Relaxed structures: amorphous Hf72Sr28 oxynitride with 29% N

A learned potential made each cell by melting and quenching, and DFT then relaxed it at 0 K.

A cell of the glass, with its volume free (Hf30N18O44Sr11), relaxed in r2SCAN+rVV10:
103
Lattice="11.5782 0 0 0 11.5782 0 0 0 11.5782" pbc="T T T"
O 10.792 8.507 0
Hf 4.71 6.818 0.237
N 9.357 0.016 0.404
O 1.544 3.198 0.361
Hf 1.35 1.271 0.503
N 0.443 6.117 0.555
O 5.279 11.073 0.636
O 8.596 6.989 0.675
Hf 7.379 0.73 1.058
N 5.752 2.188 1.244
Hf 11.47 4.265 1.222
O 11.005 2.156 1.466
O 0.11 11.059 1.477
Hf 10.492 7.172 1.555
O 5.895 7.587 1.73
N 4.026 5.499 1.849
O 7.025 4.989 1.898
Hf 2.044 6.529 1.862
Hf 4.148 1.033 2.037
Hf 1.76 9.802 1.984
O 7.438 10.404 1.966
Hf 5.5 9.699 2.159
O 2.186 0.451 2.259
O 10.018 5.226 2.305
Hf 10.188 0.533 2.412
Hf 5.441 3.815 2.441
N 0.637 8.134 2.467
O 8.326 1.374 2.637
Hf 7.667 6.806 2.593
N 3.57 8.796 2.607
O 1.288 4.683 2.709
N 3.737 2.681 3.251
N 9.477 7.913 3.379
N 4.738 11.158 3.446
Hf 8.303 9.675 3.606
Sr 8.941 3.559 3.745
Hf 4.609 7.187 3.657
Hf 2.88 4.458 3.872
N 6.575 8.487 3.851
N 10.172 10.59 3.873
O 2.61 6.568 3.961
O 6.551 3.207 4.084
O 1.47 10.167 4.06
Hf 11.289 8.894 4.184
O 10.514 1.583 4.334
O 4.798 5.236 4.353
O 7.467 5.948 4.401
Sr 1.452 1.223 4.504
Hf 3.444 9.872 4.706
Sr 5.98 1.153 5.2
N 7.782 10.663 5.335
Hf 6.329 4.646 5.512
N 4.35 8.196 5.463
Hf 9.566 0.21 5.605
O 2.092 4.281 5.686
Hf 6.258 9.315 5.833
O 8.316 4.186 6.06
O 11.543 8.263 6.108
O 4.817 10.788 6.227
Sr 8.654 6.689 6.414
Sr 2.098 6.783 6.401
O 2.316 9.949 6.455
O 8.414 1.551 6.622
O 4.996 3.507 6.666
N 2.586 1.507 6.794
O 11.035 11.159 6.758
O 6.39 5.784 7.241
Hf 2.902 3.422 7.324
O 7.001 8.418 7.375
Hf 3.274 11.362 7.547
Hf 0.594 9.582 7.715
Hf 8.431 3.199 7.775
O 3.569 5.577 8.006
Sr 0.37 1.367 8.204
O 9.208 5.132 8.406
Sr 4.725 7.849 8.433
O 1.11 3.819 8.496
Hf 5.338 4.659 8.496
O 1.809 8.181 8.669
O 1.703 10.997 8.698
O 9.978 2.56 8.897
O 6.853 3.34 8.951
O 3.974 3.2 9.141
O 4.493 11.129 9.168
Hf 10.917 4.62 9.292
O 10.844 9.588 9.26
O 11.363 6.536 9.499
Sr 9.241 7.784 9.906
Sr 5.396 1.674 10.236
O 5.491 5.734 10.285
Sr 2.564 4.645 10.442
N 0.065 0.853 10.555
Hf 1.09 7.825 10.597
O 4.81 8.712 10.875
Hf 3.71 10.429 10.864
Hf 9.917 1.951 10.96
O 7.875 2.002 11.085
N 10.252 4.004 11.097
Hf 10.998 10.562 11.159
Sr 7.761 4.578 11.271
N 2.758 6.988 11.437
N 1.801 9.769 11.427
O 3.278 0.859 11.507

A cell of the glass, with its volume free (Hf29N18O43Sr12), relaxed in r2SCAN+rVV10:
102
Lattice="11.4344 0 0 0 11.4344 0 0 0 11.4344" pbc="T T T"
Hf 8.154 10.897 0.123
Sr 6.163 2.424 0.302
Hf 1.176 2.133 0.542
Hf 4.119 10.076 0.491
O 8.417 3.604 0.563
N 6.209 10.213 0.615
Hf 10.224 7.789 0.729
O 0.791 8.393 0.729
O 9.609 9.741 0.85
Hf 2.491 7.2 1
O 1.02 4.191 1.081
Hf 7.678 5.557 1.104
O 2.016 0.283 1.312
O 3.033 2.759 1.441
Hf 10.428 3.947 1.375
N 6.446 7.268 1.521
N 3.44 5.422 1.709
O 7.874 0.621 1.793
N 11.011 2.026 2.01
O 5.292 1.551 2.345
O 6.33 4.671 2.348
N 9.336 5.618 2.284
Sr 0.037 10.454 2.444
O 4.276 10.563 2.519
Hf 5.075 6.304 2.595
O 1.206 6.415 2.738
Hf 6.277 11.247 2.663
Hf 3.369 1.086 2.755
N 3.511 7.972 2.758
O 10.315 8.049 2.822
Hf 2.14 4.315 2.919
Sr 7.535 2.777 3.404
O 0.053 4.28 3.597
Hf 10.799 6.267 3.733
Sr 7.928 7.698 3.739
O 2.075 2.385 3.788
O 6.558 9.688 3.926
Hf 11.229 2.223 4.106
Hf 4.521 9.034 4.209
Hf 2.328 7.113 4.35
O 0.443 0.27 4.531
O 6.794 0.682 4.63
N 3.016 5.201 4.616
N 5.46 7.004 4.565
N 3.87 0.47 4.7
O 9.436 2.447 4.842
O 5.547 3.464 4.813
O 9.51 6.092 5.348
N 0.565 7.196 5.433
N 2.953 8.803 5.431
Hf 4.935 5.228 5.542
Hf 2.13 1.012 5.712
Hf 5.215 1.717 5.742
O 8.125 8.689 5.945
Hf 7.044 10.42 5.884
O 0.624 2.443 6.092
O 5.649 9.078 6.436
Sr 8.784 3.967 6.633
O 3.488 2.304 6.7
Sr 1.825 4.387 6.735
O 6.768 5.585 6.664
Hf 1.377 9.231 6.652
Hf 10.543 6.996 6.823
O 6.747 2.588 7.026
O 5.772 0.173 7.144
Hf 6.858 7.502 7.084
Sr 10.647 0.666 7.18
O 10.79 9.036 7.241
O 4.071 5.281 7.334
N 1.796 11.155 7.252
O 8.317 10.949 7.445
O 8.731 7.359 8.039
Sr 4.156 9.971 8.023
O 9.063 2.126 8.24
Hf 7.179 1.165 8.331
N 11.138 5.587 8.311
O 2.123 8.509 8.28
Sr 5.932 4.321 8.637
Hf 9.359 9.49 8.744
Sr 3.335 1.482 8.971
O 6.027 7.588 8.952
Sr 3.644 6.919 9.065
O 8.361 4.554 9.338
O 5.689 1.926 9.437
O 10.399 10.94 9.447
Hf 9.409 6.27 9.639
O 10.39 8.194 10.007
O 7.734 9.596 9.99
Hf 9.119 2.835 10.13
Hf 0.669 4.736 10.121
Sr 1.017 9.741 10.056
N 2.089 3.094 10.226
O 3.444 10.893 10.264
O 8.002 1.133 10.424
N 2.231 5.923 10.709
N 10.925 3.011 10.838
O 5.242 4.544 10.878
Hf 6.439 8.176 11.058
N 8.278 7.034 11.163
O 10.675 5.754 11.253
N 4.128 8.19 11.302
Hf 3.374 4.346 11.425

A cell of the glass, with its volume free (Hf30N18O44Sr11), relaxed in r2SCAN+rVV10:
103
Lattice="11.433 0 0 0 11.433 0 0 0 11.433" pbc="T T T"
Hf 8.466 1.988 0.125
O 10.172 0.725 0.306
O 0.86 8.505 0.323
O 7.476 0.204 0.367
O 4.165 6.219 0.422
O 4.518 8.978 0.494
Hf 5.853 10.465 0.483
O 0.555 3.601 0.639
Hf 5.321 4.471 0.562
N 7.324 8.874 0.59
Hf 9.112 10.471 0.662
O 3.695 3.344 0.852
N 7.021 5.95 0.877
N 6.73 2.945 0.956
Hf 8.628 7.226 1.286
Hf 5.457 7.441 1.319
O 2.197 1.187 1.595
O 9.647 5.325 1.693
Sr 2.241 5.434 1.732
O 9.944 8.931 1.739
O 9.127 2.497 2.115
Hf 7.809 4.234 2.146
Hf 0.609 8.711 2.314
O 5.135 11.169 2.259
Sr 0.014 1.807 2.5
O 5.888 4.72 2.748
N 2.337 9.587 2.74
O 8.729 11.187 2.766
Hf 3.183 11.338 2.761
Sr 4.774 2.549 3.058
N 4.623 7.27 3.132
N 1.151 7.068 3.346
O 8.751 7.434 3.343
O 3.357 4.479 3.689
Hf 9.074 9.403 3.747
O 11.15 10.104 3.653
Hf 8.516 1.534 3.832
Sr 10.336 5.564 4.021
O 8.228 3.727 4.143
Hf 3.013 8.098 4.105
O 6.615 1.232 4.32
Hf 4.883 5.583 4.366
O 7.176 9.476 4.361
O 0.177 3.32 4.452
Hf 5.714 10.794 4.536
N 3.717 0.718 4.603
O 4.14 9.589 4.898
N 9.992 0.91 5.102
O 5.62 3.636 5.196
Sr 1.771 4.901 5.339
Hf 11.281 10.611 5.548
O 3.393 6.661 5.573
O 1.556 9.322 5.743
O 8.917 6.095 5.829
O 9.59 9.547 5.777
O 6.207 5.953 5.938
Hf 7.556 4.349 6.049
Hf 11.159 2.307 6.174
Hf 2.983 10.93 6.199
Hf 5.463 1.964 6.304
Sr 7.452 7.995 6.334
N 1.172 0.598 6.541
N 5.89 11.22 6.497
O 9.752 3.786 6.619
N 7.233 2.504 7.144
O 0.464 6.266 7.111
Sr 8.31 0.093 7.309
O 1.243 3.487 7.254
Hf 1.919 8.029 7.37
Hf 9.853 5.904 7.541
O 4.257 3.099 7.563
O 3.872 0.648 7.739
N 3.601 9.265 7.737
O 10.283 1.576 8.001
Sr 4.908 5.565 8.06
Hf 2.506 2.195 8.173
N 8.004 4.966 8.168
O 9.235 7.672 8.269
Hf 5.127 10.414 8.269
O 7.042 9.644 8.426
Hf 8.971 3.061 8.547
O 2.746 6.494 8.516
Hf 1.319 5.074 8.816
N 0.809 8.826 8.796
O 10.724 4.572 9.032
Sr 11.413 11.338 9.424
O 6.563 7.115 9.522
O 8.027 1.55 9.587
Sr 5.675 2.093 9.587
N 2.518 3.682 9.664
Hf 8.037 8.512 9.71
O 1.959 1.132 9.89
O 5.814 4.43 10.084
Hf 7.605 5.477 10.103
Hf 11.068 8.076 10.232
O 5.167 11.168 10.186
N 9.693 9.653 10.314
Sr 2.916 8.12 10.438
O 0.714 6.116 10.525
N 8.927 3.809 10.674
N 9.36 6.733 10.789
Hf 10.53 4.928 11.209
Hf 2.111 2.539 11.326

A cell of the glass, with its volume free (Hf30N18O45Sr12), relaxed in r2SCAN+rVV10:
105
Lattice="11.5292 0 0 0 11.5292 0 0 0 11.5292" pbc="T T T"
Sr 8.693 5.277 0.146
O 9.769 7.536 0.108
N 0.523 0.301 0.226
O 9.497 10.402 0.453
Sr 8.857 1.528 0.673
Hf 8.268 8.675 0.663
O 3.762 7.512 0.846
N 6.603 2.553 1.031
Hf 0.245 4.233 0.978
O 6.951 7.195 1.006
O 3.551 1.476 1.172
Hf 3.081 9.432 1.229
Hf 3.149 3.451 1.266
O 2.074 5.222 1.396
Hf 5.646 0.551 1.493
O 7.353 11.008 1.484
O 4.835 10.173 1.726
O 10.426 5.166 2.005
Sr 11.349 7.527 2.148
Hf 0.944 0.673 2.228
O 1.2 2.802 2.181
O 2.317 10.882 2.54
O 7.35 5.031 2.656
N 8.837 8.474 2.692
Hf 9.048 10.757 2.704
Hf 6.143 3.319 2.909
O 1.985 8.478 2.893
O 4.192 3.944 2.965
Hf 7.223 6.965 3.072
Sr 3.335 6.491 3.212
N 11.099 10.714 3.218
N 5.887 1.247 3.413
N 9.195 1.225 3.37
O 5.529 7.457 3.924
Sr 9.405 4.416 4.107
O 1.244 5.637 4.091
Sr 5.369 10.073 4.063
Hf 1.272 9.926 4.243
O 1.138 0.988 4.339
O 7.304 3.262 4.633
N 8.111 10.323 4.552
Hf 7.5 1.312 4.732
Sr 2.047 3.299 4.665
Hf 9.434 8.551 4.739
O 8.293 6.899 4.841
Hf 10.618 0.765 4.896
N 11.514 8.319 5.092
O 3.075 10.207 5.326
O 10.968 2.747 5.394
Hf 0.758 6.392 5.814
O 0.153 10.823 6.037
N 10.33 5.607 6.211
N 9.05 0.714 6.343
O 6.368 0.823 6.406
Sr 5.423 6.841 6.365
O 2.814 6.984 6.377
O 5.87 9.544 6.436
O 3.378 2.424 6.588
Hf 7.774 10.408 6.603
O 1.249 4.571 6.714
N 9.221 8.872 6.876
Hf 10.934 3.807 7.034
Sr 1.777 0.776 7.055
Hf 3.963 9.938 7.086
O 5.483 4.094 7.302
Hf 11.363 9.238 7.287
Hf 9.218 6.792 7.393
Hf 5.059 1.992 7.521
O 7.328 6.234 7.59
O 8.986 3.474 7.768
O 1.946 9.638 7.946
O 4.233 0.06 8.043
N 0.346 7.324 7.975
Hf 8.514 1.458 8.218
Hf 2.456 7.577 8.241
Hf 7.181 4.312 8.269
O 4.385 8.422 8.367
O 0.307 2.736 8.492
O 7.757 11.049 8.574
Sr 2.521 4.001 8.691
N 6.781 2.32 8.922
O 9.539 6.263 9.279
N 10.884 9.515 9.342
O 1.568 0.603 9.407
O 4.093 2.354 9.413
N 3.054 6.25 9.619
N 9.721 0.946 9.794
Sr 5.608 10.284 9.814
Hf 11.074 7.406 10.035
Hf 9.222 10.474 9.968
O 6.785 4.723 10.188
Hf 0.052 1.825 10.284
O 7.625 9.132 10.353
Hf 1.099 10.32 10.424
Sr 5.402 6.679 10.617
Hf 3.169 0.989 10.723
Hf 5.759 2.9 10.685
N 3.117 10.458 10.948
O 5.3 0.793 10.964
O 0.33 5.706 11.021
O 1.796 2.92 11.088
N 1.176 8.342 11.26
Hf 2.237 6.587 11.375
O 10.464 3.153 11.463
O 4.386 4.227 11.473

A cell of the glass, with its volume free (Hf29N18O43Sr12), relaxed in r2SCAN+rVV10:
102
Lattice="11.4591 0 0 0 11.4591 0 0 0 11.4591" pbc="T T T"
Sr 5.278 0.075 0.218
Hf 5.435 6.026 0.199
O 1.022 4.119 0.275
O 11.19 11.418 0.743
O 6.514 4.328 0.773
N 8.061 11.049 0.965
O 2.483 0.807 1.051
N 9.629 2.913 1.104
N 10.315 8.578 1.2
O 3.946 4.952 1.268
Hf 3.698 8.53 1.256
Hf 1.958 5.539 1.418
Hf 8.156 1.576 1.699
Hf 5.113 3.229 1.672
N 1.898 9.66 1.679
Hf 9.874 4.81 1.794
O 5.422 7.444 1.806
Sr 7.944 7.744 1.891
Sr 0.396 2.083 1.971
Hf 9.861 10.475 2.018
O 4.566 10.242 2.194
O 0.069 6.002 2.316
Hf 0.573 8.158 2.369
N 2.587 7.221 2.487
N 6.338 1.818 2.689
Hf 2.802 11.086 2.751
O 8.431 5.594 2.904
O 9.541 0.873 3.009
O 1.736 4.067 2.962
O 8.541 9.556 3.459
O 11.208 9.899 3.534
O 4.53 3.677 3.687
O 2.026 1.232 3.758
O 10.528 4.075 3.791
Sr 4.426 6.152 3.813
Sr 6.403 10.635 3.85
O 0.286 7.58 4.344
Hf 0.602 5.534 4.376
Hf 2.665 3.225 4.539
Hf 6.072 2.608 4.702
O 2.973 10.334 4.657
Hf 9.026 5.167 4.879
Hf 9.93 9.112 4.947
O 7.978 3.333 4.986
Sr 10.076 1.785 5.151
N 8.75 7.354 5.271
O 4.018 1.817 5.432
N 2.343 5.034 5.437
O 6.479 0.862 5.659
Hf 2.474 0.429 5.825
O 5.282 6.918 5.883
O 1.279 2.116 5.958
N 10.826 5.475 6.013
Sr 1.923 8.425 6.009
O 9.336 10.78 6.093
O 6.726 9.679 6.247
Hf 7.021 7.714 6.325
N 5.715 3.659 6.497
O 10.856 8.587 6.737
O 8.369 5.192 6.817
O 1.534 10.599 7.039
Hf 7.613 11.375 7.009
O 8.648 1.709 7.168
Hf 9.865 6.912 7.212
Hf 7.595 3.432 7.348
Hf 4.619 2.162 7.427
Sr 0.977 4.028 7.419
O 3.839 0.228 7.523
Sr 4.171 5.525 7.577
O 3.271 3.249 8.25
N 7.751 7.39 8.165
O 3.301 8.449 8.188
Sr 10.967 10.871 8.224
O 6.222 2.1 8.61
Hf 2.805 10.431 8.782
O 1.77 5.925 8.968
O 7.137 10.914 8.986
N 10.315 6.827 9.241
O 11.17 3.619 9.431
N 8.028 4.079 9.357
Sr 5.933 8.713 9.35
O 1.727 0.464 9.669
O 9.87 1.156 9.777
Hf 8.343 6.099 9.787
N 0.976 9.312 9.814
O 5.351 5.08 9.859
Hf 2.31 7.653 9.873
O 9.541 9.749 9.921
Hf 6.227 3.249 10.279
Hf 0.101 5.409 10.319
Sr 2.446 2.619 10.45
Hf 8.508 11.366 10.419
Hf 9.494 3.051 10.479
Hf 10.797 8.364 10.648
N 3.577 9.884 10.698
O 7.08 7.11 11.036
O 3.966 7.257 11.008
O 7.63 1.861 11.07
N 9.68 5.342 11.296
N 4.723 2.379 11.389
Hf 1.488 10.819 11.411
N 1.053 6.981 11.45

A cell of the glass, with its volume free (Hf30N18O44Sr11), relaxed in r2SCAN+rVV10:
103
Lattice="11.2312 0 0 0 11.2312 0 0 0 11.2312" pbc="T T T"
N 10.538 5.749 0.035
Hf 5.836 7.245 0.213
Hf 5.196 0.99 0.397
Hf 5.837 4.043 0.407
O 7.535 5.375 0.49
Hf 2.763 9.484 0.489
O 1.081 10.698 0.736
O 7.098 2.505 0.791
N 1.478 7.803 0.999
Sr 8.11 10.234 0.961
Hf 11.055 4.037 1.168
Sr 2.007 1.649 1.299
O 3.846 11.066 1.6
N 4.45 2.737 1.661
O 1.804 4.231 1.699
Sr 9.818 7.399 1.745
N 5.123 5.522 1.807
O 5.747 8.368 1.975
O 10.759 2.233 2.204
O 6.267 0.28 2.336
Hf 3.507 4.397 2.684
Sr 7.787 4.849 2.887
Hf 1.791 7.527 2.952
O 9.473 10.024 2.956
N 10.396 4.812 3.05
N 2.966 9.137 3.066
Hf 4.871 10.028 3.069
Sr 0.672 10.783 3.342
Hf 5.238 1.86 3.375
Hf 4.979 6.97 3.375
O 1.661 1.77 3.737
N 3.151 6.176 3.716
Sr 8.424 0.923 3.878
N 11.222 7.739 3.904
N 6.845 2.855 3.991
O 8.59 7.101 3.955
Hf 11.229 2.872 4.096
O 4.518 0.277 4.46
O 4.204 3.413 4.464
O 5.943 5.761 4.636
O 5.346 8.634 4.599
Hf 10.284 6.067 4.717
Hf 9.532 8.962 4.651
O 10.522 1.202 5.128
O 1.215 4.021 5.205
Hf 6 3.898 5.521
O 8.288 10.388 5.61
O 11.121 9.77 5.69
O 9.811 3.987 5.776
Sr 3.366 9.584 5.777
Sr 2.691 2.162 6.004
Sr 3.038 5.761 6.167
Sr 6.953 7.507 6.184
O 9.472 7.651 6.264
O 0.314 6.221 6.383
O 6.901 2.29 6.641
O 7.328 4.951 6.699
O 1.832 11.15 6.795
Hf 11.098 0.281 6.945
Hf 0.33 4.313 7.061
O 2.118 7.951 7.095
Hf 0.045 8.164 7.166
Hf 8.532 3.287 7.337
O 0.335 2.267 7.432
O 4.952 3.859 7.383
Hf 8.073 10.94 7.513
O 2.133 4.256 7.718
O 4.838 6.755 7.762
O 6.15 0.18 7.974
O 3.659 1.523 8.101
O 7.264 9.162 8.122
O 4.118 9.616 8.094
N 9.081 1.447 8.232
N 10.03 9.953 8.209
Hf 5.548 2.076 8.345
Hf 6.2 5.334 8.475
O 10.112 4.12 8.586
O 10.606 7.294 8.835
Hf 3.329 7.804 8.833
Hf 2.77 11.049 8.765
N 7.873 6.389 8.985
O 0.835 0.567 9.158
N 7.3 3.506 9.212
Hf 8.695 8.251 9.277
Hf 10.886 2.221 9.467
O 2.199 6.327 9.626
Hf 5.73 9.874 9.561
N 1.691 9.172 9.709
Sr 2.938 4.063 9.835
Hf 8.924 5.056 10.177
O 4.934 2.628 10.291
O 5.194 5.457 10.263
Hf 11.162 10.311 10.275
Hf 8.102 1.834 10.386
N 3.988 11.095 10.374
N 6.782 0.242 10.51
Hf 0.646 7.159 10.481
N 4.368 8.343 10.593
O 9.845 0.655 10.707
O 0.955 2.988 10.743
N 7.161 8.588 10.698
O 10.008 8.78 10.938
O 9.574 3.208 10.977
